Relaxed point defects in Nb2O5 (C2/m)

Each is one defect in a periodic cell, named by the atoms that it adds and removes. Nearby atoms may have rearranged, and its site needn't be the most stable one. Unless it was free, the lattice is the bulk crystal's, which may come from another functional.

N in place of one O atom (NNb48O119, charge -1), loosely relaxed in r2SCAN:
168
Lattice="0 11.3991 0 -14.3761 5.6996 0.0047 4.2024 5.6996 14.4938" pbc="T T T"
O -3.082 1.901 0.814
O -1.043 3.801 0.832
O -3.079 5.7 0.812
O -1.043 7.6 0.832
O -3.082 9.499 0.813
O -1.052 11.4 0.845
O -7.149 5.701 0.877
O -7.151 9.501 0.893
O -7.15 13.299 0.893
O -11.422 5.699 1.134
O -9.059 7.598 1.15
O -11.415 9.503 1.068
O -11.415 13.294 1.069
O -9.061 11.401 1.156
O -9.059 15.203 1.15
O -13.136 7.602 1.313
O -13.132 11.4 1.304
O -13.136 15.197 1.313
Nb -6.968 3.799 1.419
O -5.021 3.803 1.353
Nb -3.111 3.8 1.445
Nb -10.836 7.599 1.425
Nb -6.968 7.601 1.419
O -5.02 7.6 1.353
Nb -3.111 7.6 1.445
Nb -10.84 11.399 1.429
O -5.022 11.401 1.356
Nb -10.837 15.199 1.425
Nb -13.649 9.5 1.487
Nb -6.977 11.4 1.46
Nb -3.12 11.399 1.451
Nb -13.649 13.3 1.487
Nb -13.655 17.099 1.495
O -2.778 3.8 3.183
O -10.958 7.628 3.241
O -7.204 7.602 3.192
O -2.777 7.597 3.183
O -10.97 11.397 3.239
O -7.195 11.401 3.221
O -2.791 11.398 3.191
O -10.959 15.166 3.241
O -7.204 15.198 3.192
O 0.561 3.803 3.27
O 0.561 7.596 3.27
O 0.562 11.399 3.28
O -5.075 7.594 4.898
O -5.075 15.207 4.899
O -5.087 11.399 4.967
O -7.219 5.7 5.134
O -3.008 5.7 5.102
O -3.013 9.497 5.1
O -3.014 13.301 5.1
O -11.407 17.098 5.14
O 1.178 5.699 5.173
O -11.423 9.499 5.155
O -7.197 9.49 5.18
O 1.187 9.499 5.173
O -11.423 13.297 5.155
O -7.196 13.308 5.182
O 1.187 13.299 5.173
Nb -10.857 7.6 5.313
Nb -6.943 7.595 5.311
Nb -10.869 11.399 5.326
Nb -10.857 15.198 5.313
Nb -6.944 15.195 5.31
Nb 0.659 3.798 5.398
O -9.06 7.606 5.372
Nb -3.217 7.602 5.367
Nb 0.659 7.601 5.398
O -9.072 11.402 5.372
Nb -6.968 11.394 5.442
Nb -3.238 11.4 5.371
Nb 0.655 11.399 5.402
O -9.06 15.195 5.371
Nb -3.217 15.198 5.367
O -1.14 3.796 5.499
O -1.14 7.601 5.499
O -1.137 11.399 5.506
O -6.732 7.543 7.232
O -11.191 11.396 7.216
O -11.166 15.195 7.215
O -6.734 15.257 7.232
O -11.166 18.997 7.215
O 0.987 3.797 7.272
O -3.425 7.597 7.255
O 0.987 7.602 7.272
O -6.823 11.398 7.283
O -3.378 11.397 7.265
O 1.008 11.399 7.274
O -3.424 15.2 7.255
O -9.052 11.399 8.958
O -9.035 15.197 8.987
O -9.035 18.991 8.986
Nb -6.952 7.591 9.118
O -1.11 7.604 9.12
Nb -10.832 11.395 9.092
O -1.095 11.395 9.11
Nb -10.831 15.192 9.087
Nb -6.952 15.218 9.117
O -1.109 15.182 9.121
Nb -10.831 18.996 9.087
Nb -3.226 7.598 9.18
Nb 0.687 7.597 9.171
Nb -3.2 11.401 9.191
Nb 0.699 11.396 9.172
Nb -3.226 15.204 9.18
Nb 0.687 15.194 9.171
O 1.228 5.697 9.344
O -11.363 9.495 9.319
O -7.167 9.473 9.32
O -2.963 9.492 9.332
O 1.247 9.496 9.344
Nb -6.976 11.404 9.318
O -11.366 13.296 9.319
O -7.162 13.325 9.324
O -2.966 13.302 9.331
O 1.248 13.297 9.344
O -11.354 17.095 9.319
O -2.939 17.097 9.323
O -7.205 17.099 9.425
O -5.078 11.393 9.549
O -5.088 7.57 9.59
O -5.088 15.223 9.588
O -10.741 11.398 11.225
O -10.741 15.196 11.222
O -10.74 18.998 11.222
O -2.955 7.596 11.295
O 0.783 7.602 11.255
N -7.434 11.398 11.303
O -2.942 11.398 11.289
O 0.784 11.4 11.252
O -7.379 15.174 11.302
O -2.956 15.199 11.295
O 0.785 15.198 11.255
O -7.38 19.026 11.302
Nb 3.479 5.699 13.01
Nb 3.479 9.5 13.005
Nb -7.097 11.398 13.033
Nb 3.479 13.296 13.005
Nb -7.053 15.191 13.044
Nb -7.053 19.007 13.044
Nb 0.669 7.6 13.064
O -5.121 11.397 13.15
Nb -3.236 11.4 13.066
Nb 0.659 11.399 13.064
O -5.138 15.211 13.139
Nb -3.198 15.203 13.069
Nb 0.669 15.199 13.064
O -5.138 18.985 13.138
Nb -3.198 18.996 13.069
O 2.954 7.599 13.189
O 2.958 11.398 13.187
O 2.954 15.198 13.189
O -1.104 7.594 13.355
O 1.235 9.499 13.437
O -1.105 11.398 13.356
O 1.235 13.3 13.437
O -1.104 15.204 13.354
O 1.24 17.099 13.435
O -3.011 9.494 13.609
O -3.01 13.305 13.609
O -3.014 17.099 13.605
O -9.144 11.398 13.699
O -7.081 13.324 13.712
O -9.13 15.203 13.655
O -7.088 17.098 13.684
O -9.13 18.992 13.655
O -7.081 20.872 13.714

N in place of one O atom (NNb48O119, charge +1), loosely relaxed in r2SCAN:
168
Lattice="0 11.3991 0 -14.3761 5.6996 0.0047 4.2024 5.6996 14.4938" pbc="T T T"
O -3.09 1.92 0.811
O -1.048 3.838 0.841
O -3.095 5.722 0.805
O -1.04 7.64 0.83
O -3.087 9.517 0.802
O -1.044 11.434 0.824
O -7.147 5.709 0.878
O -7.14 9.494 0.892
O -7.152 13.322 0.916
O -11.401 5.768 0.977
O -11.4 13.379 1.011
O -11.401 9.57 1.097
O -9.055 15.248 1.144
O -9.048 7.646 1.209
O -9.055 11.434 1.166
O -13.114 15.259 1.238
O -5.036 3.829 1.35
O -13.133 7.656 1.316
O -5.024 11.422 1.326
O -13.129 11.46 1.307
Nb -3.131 3.814 1.444
Nb -6.957 7.582 1.435
O -5.025 7.632 1.356
Nb -3.107 7.611 1.442
Nb -10.831 7.66 1.443
Nb -6.949 11.398 1.37
Nb -3.101 11.411 1.437
Nb -10.832 11.477 1.427
Nb -10.842 15.278 1.384
Nb -6.983 3.812 1.48
Nb -13.653 9.558 1.492
Nb -13.642 13.359 1.47
Nb -13.644 17.155 1.465
O -2.817 3.793 3.189
O -7.172 7.468 3.23
O -2.786 7.584 3.183
O -7.198 11.34 3.164
O -2.792 11.376 3.177
O 0.594 11.408 3.249
O -10.986 11.486 3.238
O -10.974 15.261 3.19
O 0.558 3.848 3.277
O -11.009 7.598 3.25
O 0.592 7.67 3.256
O -7.162 15.258 3.261
O -5.074 7.534 4.927
O -5.066 11.37 4.927
O -5.103 15.151 5.01
O -3.014 5.663 5.102
O -11.409 9.502 5.145
O -3.034 9.467 5.108
O -7.243 13.236 5.133
O -3.012 13.272 5.08
O 1.189 5.708 5.181
O -7.204 9.44 5.188
O 1.217 9.503 5.183
Nb -6.934 11.324 5.17
O -11.407 13.311 5.156
O 1.192 13.305 5.177
O -11.411 17.099 5.159
O -9.049 7.545 5.314
Nb -6.935 7.52 5.296
Nb -10.847 7.592 5.312
O -9.063 11.343 5.326
Nb -10.852 11.388 5.297
Nb -10.853 15.194 5.291
O -9.052 15.183 5.283
Nb 0.656 3.797 5.396
Nb -3.196 7.563 5.369
Nb 0.671 7.598 5.385
Nb -3.171 11.372 5.382
Nb 0.685 11.397 5.388
Nb -6.963 15.093 5.437
Nb -3.218 15.163 5.366
O -1.142 3.771 5.518
O -1.132 7.583 5.471
O -1.121 11.366 5.464
O -7.17 17.031 5.514
O -11.122 11.427 7.219
O -6.815 11.388 7.185
O -11.05 15.208 7.221
O -11.114 19.012 7.222
O 1.003 3.813 7.27
O -3.398 7.548 7.262
O 0.976 7.622 7.27
O -6.751 7.743 7.266
O -3.361 11.386 7.255
O 1.006 11.405 7.261
O -3.417 15.144 7.272
O -6.857 14.805 7.367
Nb -6.959 11.273 9.008
O -9.001 11.447 9.032
O -8.996 18.933 9.033
O -1.127 7.515 9.122
Nb -6.932 7.607 9.111
O -1.09 11.304 9.096
Nb -10.832 11.376 9.083
O -9.002 14.928 9.111
Nb -10.825 15.142 9.103
O -1.12 15.207 9.114
O -7.053 17.012 9.144
Nb -10.814 18.965 9.096
Nb -3.203 7.557 9.18
Nb 0.683 7.567 9.167
Nb -3.198 11.372 9.201
Nb 0.702 11.365 9.165
Nb -3.233 15.13 9.178
Nb 0.68 15.173 9.162
O 1.26 5.683 9.324
O -11.325 9.486 9.297
O -3.009 9.455 9.329
O 1.275 9.476 9.323
O -11.39 13.277 9.318
O 1.257 13.284 9.32
Nb -6.988 15.198 9.251
O -11.317 17.069 9.296
O -2.876 13.251 9.36
O -3.091 17.033 9.366
O -7.151 9.503 9.537
O -5.105 11.438 9.45
O -5.108 7.573 9.581
O -5.133 14.932 9.583
O -7.173 13.005 10.129
O 0.757 7.617 11.243
O -10.768 11.414 11.203
O 0.796 11.407 11.236
O -10.746 15.227 11.23
O 0.793 15.208 11.239
O -10.756 19.013 11.214
O -2.973 7.582 11.298
O -2.992 11.351 11.281
N -7.269 12.287 11.26
O -2.993 15.162 11.298
O -7.393 15.375 11.323
O -7.363 18.881 11.267
Nb 3.456 5.732 12.988
Nb 3.472 9.529 13.015
Nb -7.109 11.638 12.964
Nb 3.47 13.321 13.001
Nb -7.066 19.097 13.012
Nb 0.65 7.626 13.057
Nb -3.255 11.394 13.066
Nb 0.648 11.423 13.051
O -5.149 11.48 13.108
Nb -3.197 15.188 13.076
Nb 0.664 15.22 13.051
Nb -7.051 15.317 13.084
O -5.152 19.009 13.147
Nb -3.214 19.016 13.072
O 2.932 7.631 13.175
O 2.947 11.426 13.191
O -5.151 15.246 13.15
O 2.95 15.225 13.179
O -1.123 11.438 13.317
O -1.114 15.225 13.33
O -1.122 7.613 13.356
O 1.22 9.523 13.435
O 1.229 13.322 13.429
O 1.224 17.122 13.425
O -7.098 20.989 13.481
O -3.033 9.508 13.609
O -9.147 11.486 13.608
O -3.028 13.307 13.63
O -3.026 17.106 13.631
O -9.129 19.025 13.632
O -9.131 15.242 13.665
O -7.083 17.165 13.721
O -7.069 13.433 13.781

N in place of one O atom (NNb48O119, charge +3, atomic moments summing to 1.5 μB), loosely relaxed in r2SCAN:
168
Lattice="0 11.3991 0 -14.3761 5.6996 0.0047 4.2024 5.6996 14.4938" pbc="T T T"
O -3.111 1.911 0.802
O -1.055 3.807 0.848
O -3.107 5.713 0.802
O -1.05 7.638 0.835
O -3.111 9.512 0.792
O -1.063 11.419 0.839
O -7.173 5.691 0.868
O -7.146 9.487 0.897
O -7.16 13.329 0.861
O -11.34 5.728 0.956
O -11.414 13.333 1.049
O -11.412 9.543 1.093
O -9.08 11.421 1.098
O -9.062 7.651 1.189
O -9.072 15.202 1.16
O -5.056 3.823 1.338
O -13.109 7.612 1.326
O -5.047 7.611 1.338
O -13.136 11.43 1.322
Nb -6.964 11.407 1.312
O -5.05 11.416 1.335
O -13.097 15.244 1.276
Nb -3.141 3.809 1.442
Nb -6.975 7.566 1.431
Nb -3.125 7.606 1.434
Nb -10.837 11.441 1.445
Nb -3.118 11.406 1.426
Nb -6.991 3.803 1.467
Nb -10.837 7.663 1.482
Nb -13.66 9.525 1.502
Nb -13.652 13.333 1.48
Nb -10.847 15.199 1.47
Nb -13.679 17.127 1.484
O -7.307 11.463 3.101
O -2.827 3.796 3.182
O -7.189 7.369 3.22
O -2.805 7.594 3.174
O -2.783 11.381 3.161
O 0.562 3.812 3.282
O -10.977 7.573 3.271
O 0.596 7.651 3.263
O -10.925 11.447 3.255
O 0.578 11.392 3.269
O -10.974 15.239 3.253
O -7.178 15.216 3.26
O -5.063 11.336 4.806
O -5.075 7.525 4.945
O -7.234 9.4 4.969
Nb -6.936 11.241 5.025
O -5.099 15.148 4.984
O -3.011 5.674 5.088
O -3.025 9.479 5.093
O -3.021 13.285 5.061
O 1.202 5.694 5.176
O -11.402 9.488 5.16
O 1.22 9.491 5.208
O -11.393 13.296 5.184
O 1.193 13.291 5.193
O -11.416 17.085 5.19
Nb -6.943 7.461 5.269
Nb -10.834 11.375 5.308
Nb -3.186 11.406 5.327
O -7.203 13.19 5.252
O -9.046 15.177 5.288
Nb 0.66 3.787 5.41
O -9.053 7.521 5.364
Nb -10.85 7.577 5.363
Nb -3.189 7.597 5.352
Nb 0.677 7.583 5.39
O -9.05 11.328 5.39
Nb 0.671 11.385 5.397
Nb -6.958 15.039 5.366
Nb -10.846 15.185 5.354
Nb -3.209 15.2 5.363
O -1.142 3.764 5.52
O -1.125 7.571 5.467
O -1.137 11.365 5.474
O -7.144 17.018 5.586
O -6.723 11.09 7.054
O -6.77 7.905 7.229
O -11.141 11.409 7.241
O -3.439 11.43 7.212
O 1.001 3.822 7.282
O -3.37 7.586 7.251
O 0.977 7.605 7.282
O 0.985 11.398 7.278
O -11.017 15.201 7.273
O -3.44 15.169 7.267
O -11.136 19.018 7.253
O -6.852 14.824 7.355
Nb -6.994 11.254 8.819
O -8.953 11.63 8.909
O -7.11 17.127 9.016
O -8.999 19.052 9.045
O -1.137 7.608 9.139
Nb -6.921 7.694 9.055
O -1.143 11.323 9.122
Nb -10.824 11.422 9.076
Nb -3.29 11.433 9.122
O -1.142 15.29 9.116
Nb -10.814 19.008 9.127
Nb -3.19 7.593 9.157
Nb 0.688 7.607 9.169
Nb 0.656 11.398 9.16
O -8.969 14.909 9.18
Nb -10.812 15.179 9.157
Nb -3.273 15.157 9.17
Nb 0.656 15.213 9.168
Nb -7.003 15.337 9.155
O 1.284 5.712 9.34
O -11.303 9.531 9.325
O -3.159 9.535 9.323
O 1.285 9.504 9.33
O -11.389 13.298 9.349
O 1.227 13.307 9.325
O -11.287 17.091 9.31
O -5.217 11.698 9.383
O -2.878 13.297 9.355
O -3.158 17.08 9.355
O -5.125 7.624 9.544
O -7.14 9.599 9.59
O -5.183 14.952 9.581
O -7.307 12.884 10.438
O 0.767 7.618 11.247
O -10.618 11.415 11.208
O 0.823 11.403 11.239
O 0.788 15.214 11.241
O -10.761 19.001 11.233
O -2.98 7.619 11.276
O -3.129 11.403 11.261
O -10.745 15.232 11.258
O -3.023 15.192 11.29
O -7.346 15.333 11.302
O -7.361 18.877 11.251
N -7.384 12.083 11.361
Nb 3.468 5.718 12.977
Nb 3.469 9.514 13.043
Nb -3.155 11.4 13.048
Nb 0.678 11.412 13.041
Nb 3.467 13.317 13.018
Nb 0.652 15.214 13.05
Nb -7.072 18.997 13
Nb -3.219 19.024 13.046
Nb 0.643 7.614 13.056
Nb -3.207 15.189 13.064
Nb -7.055 15.271 13.07
O -5.17 19.02 13.125
O 2.939 7.61 13.171
O -5.186 11.432 13.164
O 2.937 11.416 13.21
O -5.162 15.222 13.173
O 2.944 15.222 13.168
O -1.136 7.606 13.331
O -1.125 11.417 13.272
Nb -7.021 11.454 13.285
O -1.131 15.212 13.32
O 1.221 9.513 13.436
O 1.224 13.314 13.425
O 1.233 17.113 13.415
O -3.051 9.516 13.588
O -3.049 13.294 13.617
O -3.043 17.108 13.608
O -9.129 19.019 13.646
O -7.128 20.929 13.56
O -9.142 11.438 13.66
O -7.092 13.375 13.731
O -9.128 15.219 13.674
O -7.106 17.133 13.7

N in place of one O atom (NNb48O119, atomic moments summing to 0.7 μB), loosely relaxed in r2SCAN:
168
Lattice="0 11.3991 0 -14.3761 5.6996 0.0047 4.2024 5.6996 14.4938" pbc="T T T"
O -3.083 1.891 0.822
O -1.037 3.802 0.846
O -1.037 7.601 0.846
O -3.083 9.512 0.822
O -1.047 11.401 0.837
O -7.125 5.701 0.865
O -3.061 5.701 0.878
O -7.151 9.499 0.89
O -7.152 13.302 0.89
O -11.408 5.7 1.056
O -9.055 7.586 1.147
O -11.4 9.499 1.054
O -9.058 11.401 1.14
O -11.4 13.3 1.054
O -9.055 15.216 1.147
O -5.017 3.807 1.342
O -13.121 7.601 1.302
O -5.017 7.597 1.342
O -13.115 11.4 1.307
O -13.121 15.2 1.302
Nb -6.962 3.799 1.424
Nb -10.832 7.597 1.428
Nb -6.962 7.601 1.424
Nb -10.832 11.399 1.431
Nb -6.969 11.4 1.429
O -5.028 11.402 1.361
Nb -10.832 15.201 1.428
Nb -3.104 3.787 1.46
Nb -3.104 7.615 1.459
Nb -13.641 9.501 1.488
Nb -3.114 11.4 1.459
Nb -13.641 13.301 1.488
Nb -13.65 17.1 1.48
O -2.779 3.769 3.199
O -10.954 7.604 3.235
O -7.194 7.596 3.197
O -2.779 7.632 3.199
O -10.945 11.398 3.24
O -7.212 11.401 3.201
O -2.784 11.399 3.198
O -10.955 15.193 3.235
O -7.194 15.205 3.197
O 0.577 3.802 3.27
O 0.577 7.599 3.27
O 0.57 11.4 3.26
O -5.074 7.598 4.92
O -5.073 11.401 4.917
O -5.074 15.205 4.92
O -3.006 5.701 5.082
O -3.016 9.499 5.122
O -3.015 13.302 5.12
O -11.41 17.1 5.136
O -7.204 5.7 5.164
O 1.199 5.701 5.163
O -11.405 9.5 5.157
O -7.2 9.499 5.162
O 1.196 9.496 5.169
O -11.405 13.301 5.157
O -7.2 13.3 5.163
O 1.196 13.306 5.169
Nb -10.854 7.6 5.319
Nb -6.941 7.594 5.318
Nb -10.85 11.401 5.323
Nb -6.936 11.394 5.314
Nb -10.854 15.202 5.319
Nb -6.941 15.194 5.318
Nb 0.668 3.804 5.4
O -9.057 7.603 5.362
Nb -3.208 7.599 5.372
Nb 0.668 7.599 5.4
O -9.055 11.403 5.382
Nb -3.204 11.402 5.377
Nb 0.667 11.401 5.389
O -9.057 15.202 5.361
Nb -3.208 15.205 5.371
O -1.133 3.801 5.499
O -1.133 7.6 5.499
O -1.138 11.4 5.487
O -6.762 7.598 7.242
O -11.166 11.399 7.223
O -6.752 11.398 7.24
O 1.005 11.401 7.239
O -11.15 15.216 7.221
O -6.763 15.2 7.242
O -11.15 18.981 7.221
O 0.994 3.823 7.272
O -3.417 7.582 7.259
O 0.993 7.578 7.272
O -3.409 11.4 7.266
O -3.417 15.216 7.259
O -9.041 11.397 8.996
O -9.04 15.207 9.011
O -9.04 18.988 9.011
Nb -6.964 7.596 9.13
O -1.116 7.591 9.12
Nb -10.843 11.398 9.093
Nb -6.976 11.396 9.122
Nb -10.842 15.197 9.097
Nb -6.964 15.196 9.13
O -1.116 15.199 9.12
Nb -10.842 18.997 9.096
Nb -3.232 7.605 9.18
Nb 0.68 7.595 9.172
Nb -3.251 11.405 9.19
O -1.115 11.395 9.192
Nb 0.682 11.397 9.155
Nb -3.232 15.205 9.18
Nb 0.68 15.198 9.172
O -11.36 9.496 9.32
O -2.973 9.499 9.324
O 1.24 9.49 9.295
O -11.36 13.3 9.32
O -2.973 13.298 9.325
O 1.24 13.306 9.295
O -2.976 17.098 9.347
O 1.246 5.699 9.36
O -7.169 9.498 9.393
O -7.169 13.297 9.393
O -11.385 17.098 9.357
O -7.158 17.097 9.398
O -5.099 7.602 9.583
O -5.11 11.397 9.592
O -5.1 15.192 9.582
O -10.747 11.399 11.226
O -10.756 15.188 11.231
O -10.756 19.01 11.231
O -2.967 7.604 11.296
O 0.781 7.628 11.257
O -7.411 11.399 11.307
O -3.003 11.398 11.3
N 0.766 11.402 11.265
O -7.39 15.198 11.311
O -2.968 15.193 11.296
O 0.783 15.173 11.257
O -7.39 18.999 11.311
Nb 3.465 5.7 13.007
Nb 3.467 9.495 13.014
Nb -7.09 11.398 13.046
Nb 3.467 13.305 13.014
Nb -7.061 15.199 13.05
Nb -7.06 18.997 13.05
Nb 0.659 7.605 13.068
O -5.174 11.397 13.147
Nb -3.246 11.4 13.072
Nb 0.663 11.401 13.149
O -5.15 15.197 13.145
Nb -3.205 15.199 13.068
Nb 0.659 15.196 13.068
O -5.15 18.999 13.144
Nb -3.204 19 13.068
O 2.949 7.597 13.194
O 2.927 11.4 13.164
O 2.949 15.203 13.194
O -1.128 11.399 13.255
O -1.116 7.6 13.356
O -1.116 15.197 13.355
O 1.23 17.1 13.427
O 1.242 9.483 13.493
O 1.242 13.318 13.494
O -3.03 9.501 13.609
O -3.03 13.298 13.608
O -3.024 17.099 13.609
O -9.138 11.399 13.659
O -7.096 13.298 13.68
O -9.136 15.205 13.658
O -7.089 17.098 13.682
O -9.135 18.993 13.657
O -7.096 20.898 13.68

N in place of one O atom (NNb48O119, charge +2, atomic moments summing to 0.8 μB), loosely relaxed in r2SCAN:
168
Lattice="0 11.3991 0 -14.3761 5.6996 0.0047 4.2024 5.6996 14.4938" pbc="T T T"
O -3.095 1.885 0.795
O -1.044 3.759 0.832
O -3.099 5.68 0.803
O -1.052 7.569 0.846
O -3.096 9.482 0.806
O -1.045 11.368 0.823
O -11.377 5.638 0.94
O -7.155 5.696 0.88
O -7.152 9.477 0.9
O -7.142 13.307 0.88
O -11.408 9.432 1.033
O -9.062 11.367 1.144
O -11.407 13.23 1.113
O -9.059 7.568 1.151
O -9.052 15.149 1.209
O -5.032 3.778 1.34
O -13.112 7.539 1.251
O -5.042 7.573 1.338
O -13.134 11.344 1.317
O -5.031 11.381 1.324
O -13.13 15.153 1.323
Nb -6.961 3.818 1.429
Nb -3.111 3.791 1.438
Nb -10.843 7.543 1.404
Nb -3.134 7.588 1.444
Nb -10.833 11.328 1.439
Nb -6.955 11.399 1.351
Nb -3.107 11.391 1.426
Nb -6.985 7.591 1.48
Nb -13.647 9.444 1.477
Nb -13.659 13.247 1.502
Nb -10.833 15.13 1.46
Nb -13.654 17.048 1.474
O -7.228 11.45 3.143
O -2.795 3.819 3.179
O -10.984 7.522 3.206
O -2.824 7.609 3.188
O -10.965 11.315 3.248
O -2.786 11.426 3.166
O -7.175 15.339 3.223
O 0.59 3.731 3.262
O -7.16 7.55 3.261
O 0.552 7.56 3.284
O 0.584 11.393 3.256
O -11.013 15.224 3.261
O -5.065 11.432 4.889
O -5.073 15.269 4.926
O -5.101 7.645 5.009
O -3.009 5.744 5.098
O -3.013 9.531 5.067
O -7.238 9.567 5.147
Nb -6.937 11.476 5.131
O -11.408 13.298 5.147
O -3.034 13.338 5.093
O 1.192 5.694 5.185
O -11.406 9.488 5.166
O 1.189 9.497 5.187
O 1.216 13.297 5.194
O -7.21 13.363 5.15
O -11.419 17.1 5.182
Nb -10.852 7.604 5.303
O -9.054 7.62 5.278
Nb -10.848 11.412 5.3
Nb -3.175 11.445 5.342
O -9.062 11.46 5.345
Nb -10.849 15.208 5.329
O -9.052 15.258 5.324
Nb -6.939 15.275 5.276
Nb 0.671 3.805 5.389
Nb 0.655 7.604 5.405
Nb -6.962 7.699 5.421
Nb -3.214 7.651 5.366
Nb 0.68 11.404 5.39
Nb -3.195 15.254 5.362
O -1.132 3.816 5.473
O -7.171 5.766 5.518
O -1.143 7.63 5.53
O -1.128 11.431 5.466
O -6.791 11.477 7.149
O -11.117 11.374 7.23
O -3.387 11.418 7.231
O -11.122 15.182 7.233
O -11.029 18.99 7.241
O 0.973 3.783 7.277
O 1.007 7.584 7.278
O -3.427 7.674 7.273
O 0.986 11.399 7.27
O -6.742 15.031 7.253
O -3.392 15.252 7.258
O -6.865 7.984 7.361
O -8.981 11.255 9.027
Nb -6.976 11.554 8.957
O -8.995 15.268 9.035
O -1.132 7.578 9.113
Nb -10.83 11.413 9.083
Nb -3.23 11.464 9.145
O -1.11 11.504 9.13
Nb -10.811 15.232 9.105
Nb -6.924 15.179 9.087
O -1.135 15.268 9.131
O -7.063 17.164 9.114
Nb -10.821 19.056 9.118
O -8.987 19.326 9.147
Nb -6.999 7.563 9.224
Nb 0.668 7.621 9.165
Nb -3.251 7.719 9.175
Nb 0.689 11.431 9.164
Nb 0.683 15.228 9.169
Nb -3.201 15.285 9.17
O 1.269 5.714 9.33
O -11.399 9.518 9.33
O 1.248 9.513 9.324
O -11.306 13.302 9.304
O -3.058 13.34 9.334
O 1.279 13.32 9.327
O -11.312 17.13 9.301
O -2.881 9.564 9.365
O -5.144 11.31 9.449
O -3.138 17.177 9.355
O -7.192 13.292 9.527
O -5.163 7.913 9.581
O -5.113 15.202 9.576
O -7.165 9.85 10.254
O 0.794 7.591 11.239
O -10.734 11.382 11.208
O 0.813 11.396 11.243
O -10.755 15.186 11.222
O 0.76 15.185 11.246
O -10.74 18.967 11.241
O -3.008 7.632 11.291
N -7.265 10.597 11.287
O -3.059 11.441 11.279
O -2.973 15.227 11.289
O -7.359 15.315 11.267
O -7.384 18.838 11.324
Nb 3.461 5.669 12.988
Nb 0.658 7.58 13.05
Nb 3.471 9.474 13.008
Nb 0.669 11.379 13.048
Nb 3.472 13.272 13.024
Nb -7.068 15.133 13.013
Nb -7.049 11.227 13.111
O -5.186 11.306 13.124
Nb -3.178 11.407 13.061
O -5.156 15.182 13.139
Nb -3.217 15.189 13.06
Nb 0.646 15.175 13.057
Nb -7.058 18.891 13.087
Nb -3.206 19.009 13.068
O 2.949 7.572 13.178
O 2.938 11.373 13.197
O 2.936 15.173 13.177
O -5.157 18.953 13.157
O -1.122 7.583 13.319
O -1.125 11.367 13.297
O -1.129 15.167 13.348
O 1.228 9.479 13.426
O 1.223 13.277 13.434
O 1.223 17.077 13.423
O -7.1 13.231 13.546
O -3.043 9.499 13.621
O -9.129 11.323 13.603
O -3.055 13.284 13.597
O -9.128 15.17 13.639
O -3.026 17.091 13.618
O -7.09 17.036 13.721
O -9.13 18.955 13.673
O -7.078 20.766 13.796
